Relaxed surfaces of Co2Rh (I4/mmm)

Miller indices refer to the conventional cell with roughly a = 2.9 Å, c = 8.9 Å. A slab's termination, or an adsorbate's site, needn't be the most stable one. Unless it was free, the lattice is the bulk crystal's, which may come from another functional.

A (103) slab (12 Co and 6 Rh atoms, net moment 30.7 μB), relaxed in r2SCAN with the first 6 atoms held:
18
Lattice="2.8852 0 0 -1.4426 6.1733 0 0 0 24.7804" pbc="T T F"
Co 1.443 4.143 11.285
Rh 1.443 0.105 11.361
Co 0 2.241 11.438
Co 1.443 2.12 13.342
Rh 0 4.256 13.419
Co 0 0.218 13.495
Co 0 1.985 7.244
Co 1.443 0.04 7.275
Rh 1.443 4.103 7.355
Co 0 0.112 9.169
Rh 1.443 2.208 9.313
Co 0 4.383 9.4
Co 0 6.152 15.38
Rh 0 2.153 15.468
Co 1.443 4.25 15.611
Rh 0 0.258 17.425
Co 1.443 2.376 17.536
Co 0 4.321 17.505

A (110) slab (10 Co and 5 Rh atoms, net moment 25.7 μB), relaxed in r2SCAN with the first 3 atoms held:
15
Lattice="4.0803 0 0 -2.0401 4.4022 0 0 0 22.5005" pbc="T T F"
Rh 0 0 11.25
Co 2.04 1.577 11.25
Co 0 2.826 11.25
Co 2.04 1.547 7.196
Co 0 2.855 7.196
Rh 0 0 7.251
Rh 2.04 0 9.213
Co 0 1.586 9.191
Co 2.04 2.816 9.191
Rh 2.04 0 13.287
Co 0 1.586 13.31
Co 2.04 2.816 13.31
Rh 0 0 15.249
Co 2.04 1.547 15.305
Co 0 2.855 15.305

A (101) slab (8 Co and 4 Rh atoms, net moment 20.7 μB), relaxed in r2SCAN with the first 4 atoms held:
12
Lattice="2.8852 0 0 -1.4426 4.6326 0 0 0 24.325" pbc="T T F"
Rh 1.443 2.836 10.792
Co 0 0.888 11.672
Co 0 3.885 12.653
Rh 1.443 1.937 13.533
Co 1.443 1.123 7.248
Rh 1.443 3.832 8.032
Co 0 1.875 8.903
Co 1.443 0.157 9.883
Co 1.443 4.616 14.442
Co 0 2.898 15.422
Rh 1.443 0.941 16.293
Co 1.443 3.65 17.077

A (213) slab (18 Co and 9 Rh atoms, net moment 45.3 μB), relaxed in r2SCAN with the first 9 atoms held:
27
Lattice="4.852 0 0 0.8578 6.3942 0 0 0 23.8773" pbc="T T F"
Co 1.706 4.979 10.714
Co 4.567 0.689 10.801
Rh 3.136 2.834 10.757
Rh 2.279 0.345 11.939
Co 0.848 2.49 11.895
Co 4.567 4.595 11.983
Co 4.842 0.001 13.076
Rh 2.279 4.251 13.12
Co 3.709 2.106 13.164
Rh 4.796 3.987 7.422
Co 1.359 1.901 7.535
Co 3.376 6.111 7.485
Co 1.143 6.019 8.184
Co 2.405 3.972 8.34
Rh 3.782 1.702 8.374
Co 1.723 0.9 9.58
Co 0.653 3.057 9.626
Rh 4.082 5.251 9.67
Rh 1.333 1.834 14.208
Co 4.762 4.027 14.251
Co 3.692 6.185 14.297
Co 3.01 3.113 15.537
Rh 1.633 5.382 15.503
Co 4.272 1.065 15.693
Co 4.056 5.183 16.342
Co 2.039 0.974 16.392
Rh 0.619 3.098 16.455

A (116) slab (18 Co and 9 Rh atoms, net moment 45.6 μB), relaxed in r2SCAN with the first 9 atoms held:
27
Lattice="4.0803 0 0 0 7.5392 0 0 0 24.0474" pbc="T T F"
Co 2.04 4.221 10.744
Rh 2.04 6.797 10.832
Co 2.04 1.835 10.921
Co 0 2.564 11.935
Rh 0 5.141 12.024
Co 0 0.179 12.112
Co 2.04 0.908 13.126
Rh 2.04 3.485 13.215
Co 2.04 6.062 13.304
Rh 0 4.425 7.446
Co 0 1.852 7.55
Co 0 6.922 7.615
Co 2.04 0.452 8.292
Rh 2.04 2.977 8.363
Co 2.04 5.62 8.43
Co 0 5.726 9.62
Rh 0 0.785 9.728
Co 0 3.365 9.744
Rh 0 1.958 14.32
Co 0 6.917 14.304
Co 0 4.556 14.427
Co 2.04 4.663 15.618
Rh 2.04 7.305 15.685
Co 2.04 2.291 15.756
Co 0 3.36 16.432
Co 0 0.891 16.498
Rh 0 5.857 16.602
